Relaxed structures from a DFT study of Ni(MeCp)2 adsorbed on bare Cu(111)

They can include metastable forms and reference structures, such as a clean host or a free molecule. Learned potentials proposed many of the starting structures, and made any amorphous part.

A slab (C12Cu64H14Ni, net moment 1.7 μB), relaxed in r2SCAN+rVV10 with the first 32 atoms held:
91
Lattice="10.07 0 0 -5.035 8.7209 0 0 0 27" pbc="T T F"
Cu 0 1.454 5
Cu 2.518 1.454 5
Cu 5.035 1.454 5
Cu 7.553 1.454 5
Cu -1.259 3.634 5
Cu 1.259 3.634 5
Cu 3.776 3.634 5
Cu 6.294 3.634 5
Cu -2.518 5.814 5
Cu 0 5.814 5
Cu 2.518 5.814 5
Cu 5.035 5.814 5
Cu -3.776 7.994 5
Cu -1.259 7.994 5
Cu 1.259 7.994 5
Cu 3.776 7.994 5
Cu 1.259 0.727 7.056
Cu 3.776 0.727 7.056
Cu 6.294 0.727 7.056
Cu 8.811 0.727 7.056
Cu 0 2.907 7.056
Cu 2.518 2.907 7.056
Cu 5.035 2.907 7.056
Cu 7.553 2.907 7.056
Cu -1.259 5.087 7.056
Cu 1.259 5.087 7.056
Cu 3.776 5.087 7.056
Cu 6.294 5.087 7.056
Cu -2.518 7.267 7.056
Cu 0 7.267 7.056
Cu 2.518 7.267 7.056
Cu 5.035 7.267 7.056
Cu 2.483 0.024 9.097
Cu 5.001 0.019 9.091
Cu 7.514 0.021 9.092
Cu 10.03 0.021 9.091
Cu 1.222 2.202 9.097
Cu 3.739 2.2 9.094
Cu 6.257 2.211 9.109
Cu 8.775 2.2 9.092
Cu -0.036 4.382 9.093
Cu 2.48 4.386 9.089
Cu 5.006 4.377 9.107
Cu 7.508 4.385 9.129
Cu -1.3 6.562 9.103
Cu 1.223 6.564 9.092
Cu 3.739 6.563 9.092
Cu 6.262 6.562 9.101
Cu -0.042 1.478 11.131
Cu 2.469 1.484 11.139
Cu 4.979 1.47 11.115
Cu 7.512 1.466 11.117
Cu -1.283 3.647 11.116
Cu 1.216 3.661 11.128
Cu 3.708 3.656 11.109
Cu -0.038 5.845 11.117
Cu 2.469 5.842 11.129
Cu 4.978 5.854 11.103
Cu -3.826 8.044 11.116
Cu -1.301 8.032 11.128
Cu 1.214 8.02 11.133
Cu 3.728 8.024 11.131
Cu 6.243 3.648 11.188
Cu -2.554 5.87 11.158
H 5.315 5.751 13.456
H 5.494 3.063 13.562
C 6.327 3.752 13.603
H 0.384 4.855 13.62
C 6.23 5.182 13.568
C -2.558 5.716 13.9
C 7.669 3.425 13.988
H -2.315 6.765 13.985
H 8.058 2.425 14.119
C -1.667 4.63 14.173
C -0.225 4.747 14.528
H 0.126 3.857 15.052
H -0.04 5.623 15.152
Ni 6.787 4.566 15.578
H 3.356 4.979 15.66
H 3.598 3.235 15.773
C 3.672 4.173 16.325
C 5.058 4.398 16.833
H 5.236 6.621 16.852
H 5.843 2.328 17.114
C 5.685 5.659 17.051
C 6.005 3.393 17.189
H 2.955 4.126 17.15
C -3.067 5.433 17.537
C 7.201 4.03 17.624
H -2.341 6.194 17.779
H -1.964 3.534 17.94

A slab (C12Cu64H14Ni, net moment 1.7 μB), relaxed in r2SCAN+rVV10 with the first 32 atoms held:
91
Lattice="10.07 0 0 -5.035 8.7209 0 0 0 27" pbc="T T F"
Cu 0 1.454 5
Cu 2.518 1.454 5
Cu 5.035 1.454 5
Cu 7.553 1.454 5
Cu -1.259 3.634 5
Cu 1.259 3.634 5
Cu 3.776 3.634 5
Cu 6.294 3.634 5
Cu -2.518 5.814 5
Cu 0 5.814 5
Cu 2.518 5.814 5
Cu 5.035 5.814 5
Cu -3.776 7.994 5
Cu -1.259 7.994 5
Cu 1.259 7.994 5
Cu 3.776 7.994 5
Cu 1.259 0.727 7.056
Cu 3.776 0.727 7.056
Cu 6.294 0.727 7.056
Cu 8.811 0.727 7.056
Cu 0 2.907 7.056
Cu 2.518 2.907 7.056
Cu 5.035 2.907 7.056
Cu 7.553 2.907 7.056
Cu -1.259 5.087 7.056
Cu 1.259 5.087 7.056
Cu 3.776 5.087 7.056
Cu 6.294 5.087 7.056
Cu -2.518 7.267 7.056
Cu 0 7.267 7.056
Cu 2.518 7.267 7.056
Cu 5.035 7.267 7.056
Cu 2.478 0.021 9.088
Cu 4.999 0.02 9.094
Cu 7.516 0.02 9.098
Cu 10.036 0.022 9.091
Cu 1.22 2.202 9.097
Cu 3.739 2.2 9.091
Cu 6.257 2.202 9.098
Cu 8.776 2.2 9.095
Cu -0.037 4.391 9.112
Cu 2.477 4.386 9.107
Cu 5.001 4.383 9.092
Cu 7.515 4.382 9.093
Cu -1.287 6.558 9.109
Cu 1.217 6.555 9.119
Cu 3.741 6.565 9.096
Cu 6.257 6.566 9.089
Cu -0.048 1.476 11.128
Cu 2.47 1.477 11.124
Cu 4.987 1.481 11.13
Cu 7.504 1.481 11.137
Cu -1.323 3.648 11.112
Cu 1.211 3.645 11.128
Cu 3.741 3.655 11.11
Cu 6.245 3.66 11.135
Cu -2.58 5.841 11.115
Cu 2.502 5.849 11.135
Cu 4.999 5.842 11.127
Cu -3.823 8.023 11.131
Cu -1.318 8.036 11.113
Cu 1.213 8.035 11.118
Cu 3.74 8.031 11.121
Cu -0.059 5.84 11.19
H 3.58 3.233 13.493
C 0.007 5.618 13.649
H -1.058 5.797 13.608
H 0.86 7.691 13.649
C 1.022 6.623 13.713
C 0.635 4.355 13.908
H 0.13 3.402 13.972
C 2.264 5.975 13.984
C 2.028 4.571 14.121
H 3.22 6.466 14.098
C 3.054 3.533 14.412
H 2.599 2.633 14.829
H 3.809 3.906 15.108
Ni 0.945 5.594 15.637
H -1.354 3.213 16.707
H -1.582 5.962 16.938
H 0.222 2.49 17.038
H 0.229 7.95 17.12
C -0.53 5.847 17.157
C 0.426 6.897 17.253
C -0.487 3.25 17.369
C 0.136 4.605 17.372
C 1.69 6.31 17.527
C 1.511 4.901 17.599
H 2.625 6.838 17.635
H 2.288 4.169 17.77
H -0.824 2.97 18.371

A slab (C12Cu64H14Ni, net moment 1.7 μB), relaxed in r2SCAN+rVV10 with the first 32 atoms held:
91
Lattice="10.07 0 0 -5.035 8.7209 0 0 0 27" pbc="T T F"
Cu 0 1.454 5
Cu 2.518 1.454 5
Cu 5.035 1.454 5
Cu 7.553 1.454 5
Cu -1.259 3.634 5
Cu 1.259 3.634 5
Cu 3.776 3.634 5
Cu 6.294 3.634 5
Cu -2.518 5.814 5
Cu 0 5.814 5
Cu 2.518 5.814 5
Cu 5.035 5.814 5
Cu -3.776 7.994 5
Cu -1.259 7.994 5
Cu 1.259 7.994 5
Cu 3.776 7.994 5
Cu 1.259 0.727 7.056
Cu 3.776 0.727 7.056
Cu 6.294 0.727 7.056
Cu 8.811 0.727 7.056
Cu 0 2.907 7.056
Cu 2.518 2.907 7.056
Cu 5.035 2.907 7.056
Cu 7.553 2.907 7.056
Cu -1.259 5.087 7.056
Cu 1.259 5.087 7.056
Cu 3.776 5.087 7.056
Cu 6.294 5.087 7.056
Cu -2.518 7.267 7.056
Cu 0 7.267 7.056
Cu 2.518 7.267 7.056
Cu 5.035 7.267 7.056
Cu 2.484 0.022 9.091
Cu 4.995 0.022 9.087
Cu 7.517 0.02 9.094
Cu 10.034 0.021 9.097
Cu 1.224 2.201 9.095
Cu 3.739 2.201 9.095
Cu 6.257 2.2 9.091
Cu 8.774 2.202 9.099
Cu -0.038 4.382 9.094
Cu 2.48 4.391 9.112
Cu 4.996 4.387 9.107
Cu 7.518 4.383 9.093
Cu -1.295 6.566 9.089
Cu 1.231 6.558 9.109
Cu 3.735 6.554 9.119
Cu 6.258 6.564 9.098
Cu -0.047 1.482 11.136
Cu 2.471 1.477 11.129
Cu 4.989 1.478 11.126
Cu 7.505 1.483 11.132
Cu 1.196 3.648 11.115
Cu 3.73 3.643 11.121
Cu -1.308 3.66 11.137
Cu 6.258 3.655 11.115
Cu -2.552 5.842 11.129
Cu -0.063 5.84 11.115
Cu 5.021 5.847 11.142
Cu -3.81 8.032 11.118
Cu -1.304 8.023 11.132
Cu 1.199 8.038 11.11
Cu 3.733 8.036 11.114
Cu 2.459 5.839 11.192
H 5.868 3.067 13.568
C 2.536 5.755 13.617
H 1.49 6.025 13.573
C 3.635 6.672 13.644
H 3.563 7.749 13.554
C 3.054 4.458 13.943
H 2.471 3.553 14.034
C 4.815 5.934 13.957
H 5.808 6.348 14.062
C 4.459 4.564 14.157
C 5.395 3.453 14.482
H 4.869 2.619 14.95
H 6.193 3.789 15.147
Ni 3.446 5.755 15.61
H 0.792 7.939 15.894
H 0.058 6.349 16.113
C 0.681 7.107 16.591
H 3.357 8.322 16.889
C 2.007 6.548 16.985
C 3.231 7.27 17.099
H 1.573 4.384 17.313
C 2.289 5.192 17.325
C 4.254 6.369 17.508
H 0.138 7.478 17.465
C 3.671 5.082 17.647
H 5.293 6.616 17.661
H 4.188 4.176 17.923

The free adsorbate (C12H14Ni, net moment 2 μB), relaxed in r2SCAN+rVV10:
27
C12H14Ni
Ni -0.004 0.049 0
C -0.701 -1.136 1.669
C -1.688 -0.159 1.355
C -3.096 -0.424 0.94
C -1.086 1.119 1.535
C 0.258 0.93 1.96
C 0.497 -0.466 2.043
H -0.84 -2.205 1.612
H -3.469 0.361 0.281
H -3.18 -1.376 0.414
H -3.762 -0.468 1.807
H -1.569 2.069 1.359
H 0.976 1.711 2.161
H 1.428 -0.937 2.318
C 0.84 1.199 -1.624
C 1.694 0.093 -1.352
C 3.126 0.162 -0.938
C 0.936 -1.09 -1.577
C -0.373 -0.717 -1.99
C -0.433 0.7 -2.019
H 1.113 2.239 -1.528
H 3.786 0.191 -1.809
H 3.408 -0.707 -0.342
H 3.325 1.057 -0.346
H 1.296 -2.099 -1.439
H -1.184 -1.392 -2.217
H -1.297 1.295 -2.272

A slab (C12Cu64H14Ni, net moment 1.4 μB), relaxed in rev-vdW-DF2 with the first 32 atoms held:
91
Lattice="10.204 0 0 -5.102 8.8369 0 0 0 27.3591" pbc="T T F"
Cu 0 1.473 5.066
Cu 2.551 1.473 5.066
Cu 5.102 1.473 5.066
Cu 7.653 1.473 5.066
Cu -1.276 3.682 5.066
Cu 1.276 3.682 5.066
Cu 3.826 3.682 5.066
Cu 6.378 3.682 5.066
Cu -2.551 5.891 5.066
Cu 0 5.891 5.066
Cu 2.551 5.891 5.066
Cu 5.102 5.891 5.066
Cu -3.826 8.1 5.066
Cu -1.276 8.1 5.066
Cu 1.276 8.1 5.066
Cu 3.826 8.1 5.066
Cu 1.276 0.737 7.15
Cu 3.826 0.737 7.15
Cu 6.378 0.737 7.15
Cu 8.928 0.737 7.15
Cu 0 2.946 7.15
Cu 2.551 2.946 7.15
Cu 5.102 2.946 7.15
Cu 7.653 2.946 7.15
Cu -1.276 5.155 7.15
Cu 1.276 5.155 7.15
Cu 3.826 5.155 7.15
Cu 6.378 5.155 7.15
Cu -2.551 7.364 7.15
Cu 0 7.364 7.15
Cu 2.552 7.364 7.15
Cu 5.102 7.364 7.15
Cu 2.518 0.021 9.217
Cu 5.07 0.016 9.211
Cu 7.617 0.018 9.213
Cu 10.168 0.018 9.213
Cu 1.241 2.228 9.217
Cu 3.791 2.226 9.211
Cu 6.343 2.236 9.227
Cu 8.895 2.226 9.21
Cu -0.034 4.437 9.211
Cu 2.515 4.441 9.209
Cu 5.075 4.432 9.224
Cu 7.609 4.438 9.242
Cu -1.311 6.648 9.217
Cu 1.242 6.648 9.212
Cu 3.792 6.646 9.213
Cu 6.346 6.647 9.215
Cu -0.039 1.494 11.283
Cu 2.507 1.497 11.289
Cu 5.051 1.483 11.262
Cu 7.617 1.483 11.267
Cu -1.302 3.695 11.264
Cu 1.234 3.706 11.28
Cu 3.764 3.699 11.255
Cu 6.333 3.692 11.342
Cu -2.583 5.94 11.286
Cu -0.036 5.917 11.268
Cu 2.507 5.914 11.28
Cu 5.056 5.924 11.254
Cu -3.87 8.139 11.272
Cu -1.314 8.129 11.283
Cu 1.236 8.121 11.285
Cu 3.784 8.124 11.283
H 5.484 3.008 13.733
H 5.213 5.702 13.71
C 6.3 3.727 13.794
C 6.15 5.157 13.83
H 0.188 4.927 13.873
C 7.648 3.43 14.196
C -2.793 5.724 14.195
H 8.071 2.432 14.298
H -2.581 6.786 14.302
C -1.861 4.657 14.436
C -0.419 4.809 14.79
H -0.042 3.924 15.323
H -0.251 5.699 15.414
Ni 6.74 4.503 15.818
H 3.386 3.6 15.872
H 3.363 5.375 15.963
C 3.578 4.459 16.531
C 4.984 4.45 17.046
H 5.486 2.265 17.129
C 5.789 3.295 17.305
H 5.454 6.631 17.29
H 2.855 4.408 17.362
C 5.772 5.595 17.392
C 7.056 3.725 17.805
C 7.045 5.15 17.86
H 7.888 3.08 18.077
H -2.336 5.785 18.179

A slab (C12Cu64H14Ni, net moment 1.7 μB), relaxed in vdW-DF2 with the first 32 atoms held:
91
Lattice="10.6168 0 0 -5.3084 9.1944 0 0 0 28.4661" pbc="T T F"
Cu 0 1.533 5.271
Cu 2.655 1.533 5.271
Cu 5.308 1.533 5.271
Cu 7.963 1.533 5.271
Cu -1.327 3.831 5.271
Cu 1.327 3.831 5.271
Cu 3.981 3.831 5.271
Cu 6.636 3.831 5.271
Cu -2.655 6.13 5.271
Cu 0 6.13 5.271
Cu 2.655 6.13 5.271
Cu 5.308 6.13 5.271
Cu -3.981 8.428 5.271
Cu -1.327 8.428 5.271
Cu 1.327 8.428 5.271
Cu 3.981 8.428 5.271
Cu 1.327 0.766 7.439
Cu 3.981 0.766 7.439
Cu 6.636 0.766 7.439
Cu 9.289 0.766 7.439
Cu 0 3.065 7.439
Cu 2.655 3.065 7.439
Cu 5.308 3.065 7.439
Cu 7.963 3.065 7.439
Cu -1.327 5.363 7.439
Cu 1.327 5.363 7.439
Cu 3.981 5.363 7.439
Cu 6.636 5.363 7.439
Cu -2.655 7.662 7.439
Cu 0 7.662 7.439
Cu 2.655 7.662 7.439
Cu 5.308 7.662 7.439
Cu 2.631 0.014 9.59
Cu 5.286 0.011 9.587
Cu 7.939 0.011 9.587
Cu 10.592 0.013 9.588
Cu 1.304 2.311 9.59
Cu 3.956 2.31 9.587
Cu 6.612 2.311 9.588
Cu 9.268 2.31 9.585
Cu -0.022 4.61 9.585
Cu 2.629 4.611 9.586
Cu 5.286 4.608 9.588
Cu 7.937 4.611 9.597
Cu -1.349 6.911 9.586
Cu 1.305 6.909 9.587
Cu 3.956 6.91 9.586
Cu 6.612 6.91 9.586
Cu -0.022 1.543 11.75
Cu 5.281 1.539 11.737
Cu 7.943 1.536 11.734
Cu -1.343 3.838 11.734
Cu 1.304 3.843 11.749
Cu 3.948 3.841 11.735
Cu 6.609 3.836 11.742
Cu -0.019 6.143 11.738
Cu 2.631 6.141 11.749
Cu 5.281 6.147 11.726
Cu -2.672 6.157 11.735
Cu -4.006 8.447 11.745
Cu -1.349 8.443 11.749
Cu 2.63 1.545 11.753
Cu 1.305 8.439 11.751
Cu 3.958 8.44 11.751
H 0.057 5.556 14.597
H 6.131 2.924 14.694
H 5.447 5.539 14.705
C 6.802 3.755 14.838
C 6.439 5.141 14.854
C 8.206 3.669 15.115
C -2.997 5.902 15.13
H 8.783 2.758 15.177
H -2.94 6.977 15.206
C -1.897 4.994 15.299
C -0.46 5.371 15.546
H 0.077 4.572 16.062
H -0.385 6.284 16.143
Ni 7.178 4.584 16.875
H 3.789 3.645 17.393
H 3.775 5.408 17.523
C 4.055 4.486 18.038
H 6.041 2.295 18.348
C 5.523 4.474 18.378
C 6.357 3.314 18.512
H 6.011 6.643 18.643
C 6.34 5.615 18.669
C 7.672 3.738 18.884
H 3.443 4.414 18.943
C -2.955 5.164 18.979
H 8.522 3.095 19.05
H -2.113 5.789 19.232

The free adsorbate (C12H14Ni, net moment 2 μB), relaxed in rev-vdW-DF2:
27
C12H14Ni
Ni 0.274 0.557 0.042
C -0.936 -0.09 1.72
C -1.799 0.376 0.68
C -2.859 -0.416 -0.015
C -1.485 1.753 0.457
C -0.441 2.132 1.353
C -0.101 0.991 2.136
H -0.913 -1.104 2.113
H -3.019 -0.059 -1.042
H -2.595 -1.483 -0.063
H -3.824 -0.34 0.514
H -1.956 2.394 -0.284
H 0.024 3.112 1.414
H 0.671 0.944 2.899
C 2.319 -0.059 -0.328
C 1.439 -1.109 -0.736
C 1.42 -2.507 -0.208
C 0.606 -0.582 -1.771
C 0.972 0.778 -2.001
C 2.033 1.102 -1.106
H 3.068 -0.134 0.456
H 2.103 -3.158 -0.78
H 0.415 -2.948 -0.275
H 1.738 -2.543 0.844
H -0.184 -1.127 -2.284
H 0.509 1.452 -2.716
H 2.524 2.067 -1.018

The free adsorbate (C12H14Ni, net moment 2 μB), relaxed in vdW-DF2:
27
C12H14Ni
Ni 0.284 0.577 0.044
C -0.983 -0.038 1.793
C -1.852 0.39 0.737
C -2.907 -0.442 0.054
C -1.565 1.771 0.487
C -0.532 2.192 1.383
C -0.171 1.071 2.192
H -0.948 -1.032 2.211
H -3.069 -0.111 -0.974
H -2.625 -1.498 0.029
H -3.866 -0.371 0.578
H -2.049 2.387 -0.256
H -0.096 3.177 1.433
H 0.586 1.059 2.96
C 2.384 -0.107 -0.36
C 1.485 -1.135 -0.794
C 1.433 -2.552 -0.283
C 0.68 -0.579 -1.84
C 1.081 0.778 -2.051
C 2.137 1.071 -1.134
H 3.121 -0.209 0.422
H 2.108 -3.202 -0.851
H 0.427 -2.969 -0.37
H 1.732 -2.607 0.767
H -0.101 -1.1 -2.373
H 0.655 1.462 -2.767
H 2.65 2.014 -1.037
